Relaxed structures from a DFT study of interstitial H near the interface of amorphous SiO2 on amorphous InGaZnO4 (model 2)

They can include metastable forms and reference structures, such as a clean host or a free molecule. Learned potentials proposed many of the starting structures, and made any amorphous part.

A periodic cell (Ga20HIn20O150Si35Zn20, charge -1), relaxed in r2SCAN:
246
Lattice="11 0 0 0 11 0 0 0 26.7144" pbc="T T T"
O 6.978 1.496 0.138
In 0.035 9.039 0.09
O 3.491 9.041 0.145
Zn 9.017 1.123 0.231
In 8.507 5.986 0.252
O 7.254 4.066 0.49
Zn 10.678 3.515 0.633
O 6.69 6.973 0.724
O 6.865 9.598 0.876
O 9.761 10.512 0.992
Ga 2.573 10.529 1.121
O 9.703 7.723 1.221
Zn 2.653 7.556 1.272
Zn 6.095 0.375 1.453
O 9.477 2.38 1.742
O 3.949 6.224 1.674
O 4.255 0.012 1.812
Zn 2.311 2.549 1.782
O 1.437 9.178 1.812
O 0.98 4.051 2.007
O 1.614 0.836 2.149
O 9.091 5.301 2.16
In 8.495 9.203 2.288
Zn 10.547 0.737 2.459
Zn 10.679 6.561 2.456
In 7.876 3.429 2.592
In 5.696 6.659 2.606
O 3.593 3.341 2.887
O 1.484 6.834 2.934
O 6.557 1.851 3.166
In 2.841 5.233 3.204
O 7.469 7.616 3.447
Ga 4.522 10.213 3.484
O 8.922 10.815 3.532
O 6.716 5.03 3.633
Ga 1.606 8.583 3.66
O 3.509 8.707 3.694
O 6.348 10.17 3.701
In 0.057 3.644 3.853
Ga 8.46 5.95 3.913
Zn 4.793 2.355 3.988
O 0.138 1.642 4.223
Zn 1.89 0.822 4.29
Ga 7.333 0.641 4.442
O 9.095 4.054 4.421
O 4.422 6.238 4.43
O 10.042 6.748 4.449
O 3.837 0.607 4.484
O 0.892 10.016 4.623
O 1.579 4.643 5.076
Zn 6.875 8.656 5.112
Zn 10.07 0.103 5.154
Ga 5.71 5.117 5.338
Ga 3.7 7.697 5.468
O 8.61 1.358 5.626
O 4.572 3.589 5.571
O 1.781 7.782 5.55
O 5.016 9.01 5.938
Ga 2.773 3.592 6.132
In 0.243 6.325 6.146
O 6.651 6.727 6.111
O 8.286 9.573 6.091
O 6.165 0.958 6.18
O 2.339 1.777 6.275
In 9.022 3.247 6.439
O 7.014 4.221 6.429
In 4.28 0.077 6.509
Ga 1.068 9.476 6.476
O 10.959 10.97 6.939
O 3.98 6.666 7.046
O 9.529 5.305 7.162
Zn 7.846 0.387 7.278
Zn 6.124 2.673 7.268
Ga 7.71 5.792 7.343
O 2.674 9.88 7.264
Ga 0.877 1.476 7.429
O 10.88 3.015 7.435
Zn 5.567 7.757 7.485
O 10.856 8.31 7.455
Ga 9.037 8.835 7.569
O 2.822 4.094 7.89
O 8.026 2.257 8.133
O 1.073 6.09 8.215
Ga 2.972 5.927 8.369
O 8.177 7.414 8.375
O 4.42 0.624 8.574
Zn 10.984 4.509 8.679
O 8.371 10.133 8.775
Zn 3.338 2.49 8.872
O 5.406 3.051 9.019
O 5.413 8.748 9.049
O 1.658 1.423 9.101
O 7.175 5.247 9.094
Ga 0.664 7.809 9.238
In 3.53 9.716 9.169
O 2.58 7.751 9.57
Ga 8.591 2.706 9.808
O 4.142 5.726 9.834
Ga 8.708 6.175 9.823
Ga 5.64 4.633 9.937
O 0.515 9.572 10.035
Zn 9.854 10.573 9.983
O 9.946 1.508 10.183
O 9.481 4.386 10.17
O 10.329 7.064 10.256
In 7.054 8.954 10.268
In 5.26 1.323 10.436
Ga 0.68 2.003 10.521
O 3.675 2.636 10.856
O 1.035 3.817 10.857
O 7.356 2.17 11.112
Ga 3.683 7.097 11.122
O 3.507 10.618 11.057
O 7.885 7.131 11.194
O 6.116 10.612 11.334
O 8.763 9.749 11.512
Ga 2.743 3.932 11.654
In 1.579 10.132 11.739
O 5.882 4.74 11.78
Zn 10.578 4.698 11.911
O 5.292 7.851 11.866
O 0.894 1.107 12.104
O 2.952 5.711 12.239
In 9.666 7.956 12.243
O 2.712 8.294 12.299
In 7.698 0.424 12.388
Zn 6.911 3.389 12.681
In 4.434 9.658 12.727
In 6.684 6.424 12.768
O 10.772 6.308 12.887
Zn 1.456 7.077 13.167
O 0.311 9.074 13.325
O 2.621 3.435 13.44
O 6.211 1.81 13.491
O 10.342 3.467 13.623
O 8.066 4.737 13.569
O 8.163 7.593 13.847
O 2.441 10.536 13.807
O 8.965 0.716 13.894
In 0.976 2.119 13.878
In 3.476 5.125 14.238
O 5.564 10.453 14.238
O 5.291 6.257 14.434
Si 1.15 9.882 14.489
Si 9.179 4.096 14.586
Si 5.621 0.977 14.754
O 0.176 0.088 15.022
O 2.183 6.53 15.111
O 4.18 1.568 15.235
Si 9.541 10.977 15.169
Si 8.176 8.112 15.371
O 9.013 9.479 15.384
O 8.315 3.03 15.463
O 1.646 2.491 15.739
Si 5.314 7.272 15.726
O 4.041 8.269 15.662
O 9.869 5.008 15.772
O 6.616 8.182 15.835
O 1.454 8.955 15.777
O 6.602 1.134 16.057
Si 3.179 2.449 16.115
O 3.89 4.022 16.145
Si 2.531 7.8 16.067
O 9.197 0.774 16.529
Si 7.989 1.838 16.492
O 8.846 7.219 16.529
O 5.117 6.254 16.982
Si 9.409 5.83 17.088
Si 4.659 4.773 17.412
O 3.189 2.003 17.663
O 2.547 7.561 17.66
O 5.919 3.91 17.858
O 8.272 5.048 17.943
O 7.958 2.396 18.012
O 10.566 6.193 18.172
O 0.77 0.804 18.405
Si 7.402 3.815 18.5
O 3.632 4.855 18.637
Si 2.034 1.81 18.763
Si 2.581 7.955 19.222
O 1.387 3.21 19.256
O 9.905 9.794 19.271
O 3.009 9.483 19.52
Si 10.881 0.085 19.567
Si 10.864 6.573 19.722
O 1.132 7.565 19.809
O 2.913 1.132 19.949
O 3.648 7.061 20.03
O 7.354 3.82 20.116
Si 3.789 5.467 20.131
O 9.932 1.163 20.345
O 0.129 5.173 20.521
O 9.693 7.448 20.458
Si 2.584 10.673 20.548
Si 9.309 9.02 20.611
Si 1.257 4.007 20.659
O 5.252 5.24 20.71
O 0.985 10.574 20.656
O 2.658 4.75 21.025
O 7.714 9.081 20.975
Si 6.485 4.436 21.323
Si 9.405 0.624 21.79
O 0.989 2.888 21.793
O 9.835 10.012 21.843
O 7.781 0.574 21.889
O 3.237 10.628 21.996
O 7.379 5.494 22.144
Si 7.25 10.052 22.226
O 5.888 3.285 22.278
O 5.66 9.914 22.325
O 10.033 1.558 22.94
Si 4.433 10.663 23.06
Si 0.465 2.288 23.195
O 8.805 7.455 23.344
O 9.647 5.027 23.355
Si 8.324 5.934 23.352
O 4.992 1.125 23.484
Si 5.33 2.683 23.655
O 7.852 9.772 23.715
O 1.382 1.238 24.027
O 3.956 3.383 24.189
O 0.456 3.514 24.231
O 0.935 6.038 24.282
Si 8.866 8.706 24.4
O 3.865 9.937 24.366
Si 10.776 4.93 24.507
O 6.494 3.035 24.772
H 7.12 4.763 24.785
O 7.528 5.651 24.782
O 3.233 7.369 24.786
O 10.306 9.169 24.857
Si 2.069 6.404 25.391
O 5.583 8.39 25.447
Si 3.991 8.69 25.383
Si 1.21 1.276 25.667
Si 3.455 3.536 25.732
O 8.12 8.131 25.747
O 2.755 4.98 25.889
O 10.142 4.942 26.015
O 10.781 1.841 26.174
O 2.38 2.377 26.231
O 1.552 10.818 26.26
Si 6.378 2.957 26.429
O 1.308 7.168 26.584
Si 6.722 8.351 26.569
O 4.764 3.206 26.666

A periodic cell (Ga20HIn20O150Si35Zn20, charge -1), relaxed in r2SCAN:
246
Lattice="11 0 0 0 11 0 0 0 26.7144" pbc="T T T"
In 0.027 9.048 0.084
O 3.512 9.032 0.134
O 7.016 1.532 0.193
Zn 9.034 1.148 0.251
In 8.508 5.972 0.291
O 7.298 4.08 0.477
Zn 10.704 3.524 0.659
O 6.705 6.989 0.721
O 6.828 9.621 0.884
O 9.762 10.52 0.995
Ga 2.584 10.527 1.116
O 9.695 7.733 1.222
Zn 2.65 7.551 1.259
Zn 6.093 0.424 1.471
O 3.95 6.225 1.669
O 4.261 0.012 1.813
O 9.506 2.394 1.776
Zn 2.341 2.542 1.783
O 1.447 9.177 1.8
O 1.013 4.05 2.025
O 1.626 0.835 2.15
O 9.107 5.304 2.192
In 8.483 9.216 2.29
Zn 10.562 0.733 2.467
Zn 10.668 6.592 2.482
In 7.875 3.428 2.589
In 5.692 6.662 2.611
O 3.621 3.344 2.882
O 1.484 6.838 2.932
O 6.563 1.851 3.181
In 2.836 5.226 3.196
O 7.467 7.616 3.446
Ga 4.532 10.211 3.483
O 8.929 10.819 3.537
O 6.717 5.029 3.634
Ga 1.619 8.585 3.655
O 3.52 8.704 3.692
O 6.357 10.17 3.711
In 0.051 3.636 3.851
Ga 8.457 5.947 3.933
Zn 4.799 2.355 4.002
O 0.149 1.638 4.233
Zn 1.9 0.82 4.294
O 9.096 4.052 4.436
O 4.419 6.231 4.429
O 3.846 0.603 4.488
Ga 7.34 0.64 4.455
O 10.035 6.758 4.469
O 0.903 10.013 4.621
O 1.578 4.638 5.076
Zn 6.879 8.652 5.116
Zn 10.077 0.102 5.158
Ga 5.709 5.114 5.34
Ga 3.704 7.69 5.47
O 8.618 1.354 5.638
O 4.573 3.587 5.582
O 1.787 7.778 5.55
O 5.019 9.004 5.941
Ga 2.771 3.591 6.136
O 6.656 6.722 6.109
O 8.288 9.572 6.096
O 6.169 0.955 6.187
In 0.248 6.32 6.152
O 2.346 1.774 6.281
In 9.027 3.244 6.449
O 7.016 4.218 6.432
In 4.285 0.071 6.513
Ga 1.075 9.47 6.475
O 10.966 10.963 6.94
O 3.987 6.659 7.048
O 9.533 5.3 7.171
Zn 7.851 0.384 7.287
Zn 6.127 2.672 7.273
Ga 7.713 5.788 7.344
O 2.679 9.876 7.267
Ga 0.883 1.47 7.432
O 10.886 3.009 7.444
Zn 5.572 7.753 7.488
O 10.861 8.306 7.457
Ga 9.042 8.831 7.571
O 2.821 4.09 7.895
O 8.027 2.255 8.141
O 1.077 6.087 8.219
Ga 2.976 5.924 8.372
O 8.179 7.411 8.374
O 4.424 0.619 8.579
Zn 10.992 4.504 8.688
O 8.376 10.128 8.781
Zn 3.341 2.485 8.873
O 5.407 3.048 9.023
O 1.662 1.414 9.105
O 7.176 5.245 9.095
O 5.417 8.744 9.053
Ga 0.667 7.807 9.24
In 3.534 9.712 9.173
O 2.583 7.748 9.573
Ga 8.594 2.702 9.816
O 4.145 5.724 9.837
Ga 8.71 6.173 9.823
Ga 5.642 4.63 9.939
O 0.517 9.569 10.039
Zn 9.856 10.57 9.991
O 9.949 1.504 10.187
O 9.482 4.383 10.175
O 10.33 7.061 10.256
In 7.056 8.953 10.274
In 5.263 1.319 10.44
Ga 0.683 1.997 10.524
O 3.676 2.631 10.858
O 1.037 3.812 10.854
O 7.357 2.166 11.117
Ga 3.686 7.093 11.127
O 3.51 10.612 11.063
O 7.886 7.129 11.194
O 6.118 10.609 11.341
O 8.764 9.748 11.518
Ga 2.743 3.926 11.655
In 1.582 10.126 11.743
O 5.881 4.736 11.783
Zn 10.578 4.693 11.912
O 5.294 7.848 11.872
O 0.899 1.102 12.107
O 2.955 5.704 12.242
In 9.669 7.953 12.244
O 2.714 8.288 12.303
In 7.699 0.42 12.398
Zn 6.91 3.385 12.684
In 4.436 9.655 12.735
In 6.688 6.421 12.769
O 10.773 6.304 12.886
Zn 1.46 7.065 13.165
O 0.309 9.071 13.325
O 2.624 3.426 13.439
O 6.21 1.809 13.499
O 10.348 3.465 13.624
O 8.073 4.737 13.556
O 8.164 7.594 13.847
O 2.442 10.529 13.811
O 8.981 0.737 13.889
In 0.977 2.114 13.882
In 3.484 5.111 14.239
O 5.575 10.449 14.245
O 5.297 6.243 14.437
Si 1.149 9.875 14.492
Si 9.181 4.098 14.58
Si 5.626 0.973 14.764
O 0.178 0.08 15.029
O 2.185 6.517 15.101
O 4.18 1.551 15.249
Si 9.54 10.992 15.168
Si 8.177 8.12 15.369
O 8.984 9.504 15.374
O 8.308 3.04 15.458
O 1.649 2.48 15.744
Si 5.316 7.257 15.73
O 4.043 8.255 15.66
O 9.868 5.014 15.763
O 6.621 8.162 15.847
O 1.455 8.941 15.774
O 6.609 1.14 16.067
Si 3.18 2.436 16.126
O 3.894 4.007 16.148
Si 2.531 7.785 16.061
O 9.205 0.793 16.527
Si 7.992 1.854 16.497
O 8.883 7.245 16.519
O 5.113 6.24 16.986
Si 9.407 5.84 17.076
Si 4.649 4.762 17.421
O 3.189 1.997 17.677
O 2.541 7.532 17.65
O 5.905 3.903 17.889
O 8.24 5.077 17.906
O 7.967 2.423 18.014
O 10.56 6.169 18.173
O 0.771 0.793 18.395
Si 7.402 3.839 18.502
O 3.607 4.849 18.632
Si 2.031 1.797 18.773
Si 2.574 7.936 19.209
O 1.38 3.195 19.267
O 9.885 9.79 19.25
Si 10.872 0.073 19.547
O 2.998 9.469 19.488
Si 10.854 6.561 19.719
O 1.127 7.546 19.801
O 2.899 1.108 19.964
O 3.642 7.053 20.026
O 7.387 3.875 20.119
Si 3.773 5.457 20.127
O 9.939 1.16 20.33
O 9.684 7.444 20.444
O 0.11 5.163 20.529
Si 2.566 10.638 20.536
Si 9.296 9.014 20.593
O 0.967 10.538 20.631
Si 1.244 4 20.664
O 5.235 5.217 20.697
O 2.64 4.75 21.026
O 7.702 9.076 20.953
Si 6.49 4.461 21.324
O 7.773 0.577 21.844
Si 9.398 0.62 21.769
O 0.975 2.889 21.804
O 9.821 10.007 21.825
O 3.201 10.54 21.99
O 7.33 5.576 22.136
Si 7.241 10.06 22.195
O 5.931 3.293 22.275
O 5.653 9.907 22.289
O 10.025 1.535 22.933
Si 4.42 10.647 23.024
Si 0.441 2.29 23.2
O 8.794 7.496 23.329
O 4.928 1.136 23.381
Si 8.242 5.994 23.376
O 9.515 5.033 23.473
Si 5.355 2.664 23.635
O 7.841 9.806 23.692
O 1.382 1.266 24.036
O 3.999 3.403 24.178
O 0.379 3.52 24.225
O 0.886 6.034 24.283
Si 8.864 8.751 24.386
O 3.921 9.933 24.368
Si 10.721 4.936 24.539
O 6.516 2.878 24.754
O 7.403 5.754 24.792
O 3.205 7.375 24.752
O 10.308 9.203 24.844
H 6.572 6.24 24.887
Si 2.046 6.405 25.369
O 5.58 8.29 25.442
Si 3.994 8.672 25.369
Si 1.24 1.296 25.677
Si 3.494 3.558 25.718
O 8.116 8.212 25.746
O 2.756 4.991 25.856
O 10.14 4.953 26.064
O 10.819 1.857 26.21
O 2.424 2.391 26.226
O 1.58 10.831 26.253
Si 6.424 2.978 26.388
O 4.812 3.27 26.65
O 1.304 7.178 26.569
Si 6.723 8.379 26.578

A periodic cell (Ga20HIn20O150Si35Zn20, charge +1), relaxed in r2SCAN:
246
Lattice="11 0 0 0 11 0 0 0 26.7144" pbc="T T T"
O 6.961 1.478 0.144
In 0.008 9.029 0.1
In 8.514 5.946 0.236
O 3.513 9.035 0.161
Zn 9.025 1.139 0.254
O 7.265 4.028 0.523
Zn 10.692 3.51 0.636
O 6.684 6.891 0.727
O 6.832 9.499 0.824
Zn 5.901 0.181 1.007
O 9.73 10.511 1.005
Ga 2.539 10.512 1.128
Zn 2.655 7.547 1.26
O 9.677 7.743 1.256
O 3.954 6.222 1.688
O 4.23 0.03 1.799
O 9.497 2.389 1.78
Zn 2.322 2.537 1.764
O 1.422 9.163 1.824
O 0.989 4.055 2.021
O 1.613 0.829 2.172
O 9.108 5.306 2.165
In 8.452 9.235 2.284
Zn 10.689 6.59 2.445
Zn 10.551 0.721 2.477
In 7.891 3.439 2.616
In 5.706 6.642 2.61
O 1.49 6.834 2.946
O 3.536 3.326 2.952
In 2.835 5.236 3.208
O 6.59 1.988 3.346
O 7.465 7.63 3.439
Ga 4.566 10.251 3.477
O 8.938 10.818 3.543
O 6.746 5.059 3.654
Ga 1.634 8.587 3.665
O 3.536 8.742 3.693
O 6.38 10.182 3.714
In 0.057 3.616 3.831
Ga 8.476 5.967 3.905
Zn 4.806 2.389 4.024
O 0.147 1.637 4.247
Zn 1.909 0.83 4.304
Ga 7.349 0.673 4.448
O 9.136 4.067 4.434
O 4.433 6.251 4.417
O 3.862 0.617 4.494
O 10.053 6.756 4.45
O 0.914 10.013 4.628
O 1.54 4.646 5.076
Zn 6.892 8.679 5.115
Zn 10.069 0.081 5.171
Ga 5.712 5.134 5.351
Ga 3.718 7.711 5.463
O 1.794 7.771 5.546
O 4.548 3.638 5.587
O 8.633 1.355 5.652
O 5.038 9.011 5.94
Ga 2.753 3.614 6.14
O 6.663 6.73 6.1
O 8.325 9.566 6.082
O 6.184 0.954 6.212
In 0.233 6.34 6.159
O 2.338 1.797 6.261
In 9.037 3.251 6.449
O 7.024 4.22 6.415
In 4.309 0.068 6.516
Ga 1.086 9.481 6.476
O 10.981 10.969 6.938
O 3.998 6.658 7.023
O 9.539 5.313 7.114
Zn 7.869 0.392 7.299
Zn 6.154 2.675 7.278
Ga 7.729 5.793 7.325
O 2.7 9.87 7.251
Ga 0.882 1.484 7.421
O 10.899 3.033 7.432
O 10.866 8.312 7.438
Zn 5.583 7.748 7.482
Ga 9.043 8.834 7.577
O 2.798 4.113 7.896
O 8.038 2.269 8.139
O 1.07 6.091 8.189
Ga 2.977 5.957 8.361
O 8.189 7.402 8.352
O 4.424 0.623 8.574
Zn 0.067 4.475 8.741
O 8.369 10.124 8.775
Zn 3.341 2.503 8.864
O 5.397 3.061 9.003
O 5.42 8.75 9.031
O 1.673 1.424 9.082
O 7.187 5.238 9.065
Ga 0.661 7.814 9.232
In 3.539 9.715 9.17
O 2.576 7.746 9.535
Ga 8.598 2.695 9.823
O 4.164 5.75 9.807
Ga 8.711 6.165 9.813
Ga 5.651 4.642 9.919
O 0.498 9.572 10.023
Zn 9.824 10.568 10.02
O 9.963 1.502 10.151
O 9.486 4.378 10.156
O 10.324 7.061 10.23
In 7.024 8.937 10.299
In 5.266 1.341 10.431
Ga 0.694 1.984 10.511
O 3.674 2.635 10.842
O 1.035 3.818 10.792
O 3.488 10.599 11.049
O 7.348 2.149 11.102
Ga 3.695 7.081 11.123
O 7.878 7.114 11.175
O 6.088 10.619 11.3
O 8.723 9.732 11.516
Ga 2.732 3.92 11.646
O 5.901 4.736 11.748
In 1.564 10.116 11.73
O 5.303 7.866 11.845
Zn 10.573 4.672 11.914
O 0.908 1.103 12.092
O 2.974 5.689 12.225
In 9.655 7.942 12.244
O 2.706 8.268 12.267
In 7.621 0.389 12.438
Zn 6.922 3.387 12.673
In 4.394 9.643 12.745
O 10.78 6.3 12.848
In 6.684 6.411 12.766
Zn 1.46 7.058 13.172
O 0.306 9.06 13.29
O 2.577 3.425 13.417
O 6.171 1.833 13.472
O 8.076 4.738 13.53
O 10.338 3.467 13.6
O 8.982 0.719 13.844
O 8.162 7.576 13.826
O 2.445 10.492 13.784
In 0.946 2.101 13.884
O 5.607 10.467 14.175
In 3.453 5.088 14.252
O 5.269 6.231 14.399
Si 1.141 9.859 14.472
Si 9.174 4.099 14.571
Si 5.607 0.983 14.743
O 0.173 0.076 14.981
O 2.171 6.515 15.092
Si 9.531 10.976 15.134
O 4.153 1.526 15.228
O 8.986 9.483 15.331
O 8.3 3.023 15.419
Si 8.168 8.104 15.354
O 4.028 8.253 15.612
O 1.634 2.47 15.729
Si 5.297 7.247 15.697
O 9.852 5.01 15.755
O 6.602 8.154 15.795
O 1.434 8.929 15.752
O 6.599 1.137 16.031
Si 3.162 2.414 16.123
O 3.877 3.987 16.133
Si 2.524 7.786 16.056
O 9.195 0.779 16.487
Si 7.987 1.843 16.471
O 8.855 7.228 16.509
O 5.086 6.229 16.945
Si 9.395 5.83 17.08
Si 4.643 4.75 17.404
O 2.557 7.567 17.646
O 3.168 1.971 17.667
O 5.908 3.892 17.843
O 8.241 5.056 17.916
O 7.966 2.404 17.984
O 10.549 6.175 18.169
O 0.757 0.78 18.424
Si 7.392 3.812 18.486
O 3.619 4.837 18.627
Si 2.023 1.784 18.781
Si 2.576 7.943 19.218
O 1.378 3.187 19.267
O 9.894 9.777 19.293
O 3.001 9.468 19.535
Si 10.872 0.065 19.591
Si 10.855 6.555 19.719
O 1.124 7.546 19.789
O 2.906 1.112 19.966
O 3.644 7.043 20.017
O 7.344 3.806 20.102
Si 3.779 5.45 20.124
O 9.923 1.137 20.379
O 0.121 5.157 20.521
O 9.687 7.425 20.465
Si 9.301 8.994 20.627
Si 2.575 10.653 20.566
Si 1.251 3.994 20.662
O 5.242 5.218 20.703
O 0.976 10.556 20.681
O 2.652 4.735 21.024
O 7.706 9.056 20.995
Si 6.476 4.418 21.311
Si 9.407 0.591 21.823
O 0.985 2.884 21.813
O 7.785 0.545 21.948
O 9.826 9.976 21.874
O 3.222 10.613 22.023
O 7.373 5.471 22.141
Si 7.243 10.021 22.245
O 5.885 3.274 22.289
O 5.651 9.905 22.341
O 10.048 1.521 22.974
Si 4.427 10.656 23.069
Si 0.473 2.268 23.205
Si 8.328 5.888 23.343
O 8.846 7.397 23.349
O 9.635 4.954 23.363
O 4.98 1.118 23.514
Si 5.32 2.677 23.659
O 7.82 9.697 23.743
O 1.396 1.225 24.053
O 3.949 3.378 24.212
O 0.467 3.481 24.267
O 0.9 6.022 24.303
Si 8.866 8.65 24.395
O 3.887 9.936 24.4
Si 10.765 4.89 24.51
O 6.477 3.032 24.794
H 7.114 4.723 24.768
O 7.536 5.605 24.784
O 3.178 7.367 24.798
O 10.283 9.15 24.885
Si 2.032 6.389 25.406
O 5.555 8.289 25.433
Si 3.974 8.665 25.381
Si 1.207 1.266 25.68
Si 3.445 3.533 25.747
O 8.124 8.028 25.742
O 2.732 4.972 25.918
O 10.139 4.914 26.03
O 10.784 1.831 26.214
O 2.378 2.365 26.273
O 1.531 10.803 26.279
Si 6.363 2.955 26.441
Si 6.709 8.234 26.527
O 1.281 7.152 26.614
O 4.752 3.204 26.698

A periodic cell (Ga20HIn20O150Si35Zn20, charge -1), relaxed in r2SCAN:
246
Lattice="11 0 0 0 11 0 0 0 26.7144" pbc="T T T"
In 8.23 5.646 0.017
O 1.294 6.983 0.046
O 6.843 1.409 0.092
O 4.604 3.094 0.12
In 10.935 9.123 0.103
O 3.49 9.16 0.14
Zn 8.829 1.141 0.236
Zn 10.571 3.439 0.598
O 7.1 3.901 0.556
O 6.687 6.9 0.726
Zn 5.783 0.113 0.929
O 6.752 9.463 0.931
O 9.649 10.583 1.016
Ga 2.477 10.585 1.157
Zn 2.718 7.67 1.258
O 9.824 7.849 1.353
O 3.954 6.314 1.74
Zn 10.97 6.306 1.685
O 4.161 0.086 1.839
O 9.392 2.386 1.785
Zn 2.205 2.638 1.756
O 1.438 9.181 1.828
O 0.827 4.199 1.952
O 9.042 5.36 2.022
O 1.524 0.894 2.196
In 8.502 9.226 2.278
Zn 10.451 0.787 2.483
In 7.841 3.505 2.623
In 5.745 6.713 2.603
O 1.373 6.805 2.984
O 3.296 3.367 3.102
In 2.848 5.365 3.279
O 6.534 2.078 3.407
O 7.466 7.703 3.443
Ga 4.506 10.279 3.498
O 6.776 5.144 3.648
O 8.884 10.845 3.566
Ga 1.512 8.556 3.653
O 3.453 8.783 3.735
In 0.098 3.691 3.837
Ga 8.614 6.094 3.758
O 6.307 10.23 3.787
Zn 4.727 2.444 3.998
Zn 1.857 0.846 4.256
O 0.124 1.713 4.288
Ga 7.299 0.72 4.437
O 9.179 4.165 4.397
O 4.451 6.325 4.445
O 3.8 0.663 4.5
O 0.851 10.03 4.619
O 9.907 6.943 4.694
O 1.528 4.707 5.141
Zn 6.88 8.723 5.122
Zn 10.038 0.126 5.167
Ga 5.759 5.189 5.322
Ga 3.686 7.782 5.475
O 8.592 1.403 5.638
O 4.563 3.708 5.585
O 1.759 7.812 5.568
O 5.007 9.066 5.979
O 8.268 9.637 6.141
O 6.145 1.004 6.245
Ga 2.77 3.661 6.151
In 0.208 6.376 6.167
O 6.63 6.779 6.155
O 2.38 1.84 6.32
In 9.04 3.289 6.401
O 7.05 4.262 6.405
In 4.262 0.133 6.518
Ga 1.062 9.509 6.465
O 10.965 0.009 6.934
O 3.94 6.737 7.049
O 9.541 5.305 7.221
Zn 7.841 0.42 7.29
Zn 6.156 2.728 7.255
Ga 7.734 5.834 7.325
O 2.661 9.923 7.274
Ga 0.889 1.508 7.42
O 10.889 3.039 7.418
Zn 5.55 7.785 7.494
O 10.861 8.365 7.488
Ga 9.04 8.871 7.586
O 2.82 4.143 7.917
O 8.05 2.293 8.131
O 1.061 6.119 8.204
Ga 2.964 5.981 8.378
O 8.201 7.437 8.377
O 4.421 0.629 8.6
Zn 10.984 4.524 8.669
O 8.371 10.156 8.81
Zn 3.343 2.516 8.866
O 5.411 3.079 8.997
O 1.67 1.442 9.093
O 7.186 5.27 9.071
O 5.414 8.742 9.078
Ga 0.661 7.833 9.241
In 3.54 9.725 9.172
O 2.573 7.763 9.569
Ga 8.613 2.705 9.809
O 4.168 5.766 9.823
Ga 8.719 6.178 9.811
Ga 5.657 4.658 9.919
Zn 9.842 10.587 10.033
O 0.5 9.577 10.072
O 9.973 1.519 10.188
O 9.495 4.388 10.167
O 10.338 7.061 10.249
In 7.061 8.955 10.287
In 5.301 1.349 10.418
Ga 0.71 1.996 10.53
O 3.707 2.637 10.845
O 1.069 3.812 10.849
O 7.365 2.154 11.096
Ga 3.715 7.088 11.144
O 3.512 10.587 11.069
O 7.896 7.131 11.18
O 6.119 10.629 11.314
O 8.754 9.737 11.538
Ga 2.769 3.917 11.663
O 5.92 4.738 11.753
In 1.595 10.102 11.76
Zn 10.603 4.69 11.897
O 5.323 7.86 11.885
O 0.945 1.091 12.102
In 9.69 7.944 12.244
O 3.014 5.682 12.257
O 2.736 8.263 12.298
In 7.664 0.399 12.445
Zn 6.961 3.393 12.663
In 6.716 6.414 12.767
In 4.441 9.651 12.757
O 10.811 6.303 12.857
Zn 1.501 7.033 13.196
O 0.35 9.038 13.335
O 2.655 3.395 13.431
O 6.228 1.838 13.491
O 8.143 4.748 13.483
O 10.402 3.471 13.583
O 9.084 0.754 13.799
O 8.195 7.58 13.826
O 2.495 10.478 13.811
In 0.996 2.099 13.881
O 5.688 10.463 14.187
In 3.523 5.052 14.273
O 5.344 6.18 14.429
Si 9.234 4.114 14.537
Si 1.2 9.831 14.508
Si 5.674 0.98 14.761
O 0.224 0.043 15.011
Si 9.579 0.004 15.111
O 2.233 6.484 15.089
O 4.203 1.48 15.231
O 8.937 9.55 15.289
O 8.341 3.044 15.369
Si 8.232 8.114 15.35
O 4.109 8.198 15.647
O 1.687 2.444 15.728
O 9.924 5.025 15.711
Si 5.368 7.179 15.742
O 1.525 8.898 15.782
O 6.688 8.061 15.865
O 6.664 1.169 16.047
Si 3.211 2.363 16.136
O 3.945 3.923 16.147
Si 2.597 7.733 16.08
O 9.259 0.822 16.455
Si 8.057 1.893 16.462
O 9.066 7.303 16.453
Si 9.476 5.861 17.034
O 5.126 6.158 16.974
Si 4.702 4.67 17.438
O 3.208 1.879 17.662
O 2.623 7.438 17.651
O 8.217 5.148 17.75
O 5.986 3.841 17.871
O 8.106 2.49 17.954
O 10.601 6.106 18.171
O 0.802 0.668 18.37
Si 7.498 3.889 18.469
O 3.66 4.71 18.64
Si 2.062 1.659 18.779
Si 2.694 7.77 19.24
O 9.874 9.695 19.249
O 1.429 3.057 19.281
O 3.112 9.303 19.514
Si 10.907 10.943 19.534
Si 10.919 6.456 19.735
O 1.246 7.368 19.814
O 2.939 0.944 19.938
O 3.789 6.878 20.013
O 7.606 3.98 20.056
Si 3.882 5.273 20.162
O 10.03 1.066 20.324
O 0.144 5.034 20.5
O 9.779 7.366 20.459
Si 2.615 10.476 20.53
Si 9.331 8.92 20.625
O 1.017 10.34 20.558
Si 1.288 3.886 20.668
O 5.319 4.904 20.695
O 2.675 4.645 21.02
O 7.741 8.957 20.994
Si 6.679 4.316 21.367
Si 9.428 0.543 21.749
O 7.814 0.468 21.768
O 1.021 2.794 21.826
O 9.88 9.934 21.826
O 3.192 10.398 22.004
O 6.453 3.013 22.248
O 7.363 5.555 22.158
Si 7.254 9.988 22.195
O 5.667 9.867 22.314
O 10.015 1.494 22.909
H 4.652 4.162 22.976
Si 4.444 10.716 22.975
O 4.902 1.234 23.059
Si 0.429 2.235 23.212
Si 5.197 2.854 23.441
O 9.597 5.021 23.407
O 8.826 7.436 23.367
Si 8.233 5.918 23.462
O 7.869 9.77 23.697
O 1.28 1.18 24.113
O 0.402 3.471 24.243
O 3.685 2.815 24.39
O 0.913 6.003 24.369
Si 8.867 8.691 24.389
O 3.974 10.039 24.389
Si 10.734 4.898 24.517
O 6.23 2.964 24.779
O 7.476 5.683 24.843
O 3.106 7.443 24.89
O 10.309 9.178 24.863
Si 3.969 8.753 25.365
Si 2.058 6.331 25.469
O 5.529 8.319 25.477
Si 1.05 1.267 25.72
Si 3.342 3.386 25.798
O 8.135 8.222 25.791
O 2.806 4.926 25.894
O 10.157 4.906 26.065
O 10.589 1.792 26.175
O 1.413 10.818 26.34
O 2.119 2.403 26.434
Si 6.187 2.883 26.372
Si 6.714 8.256 26.544
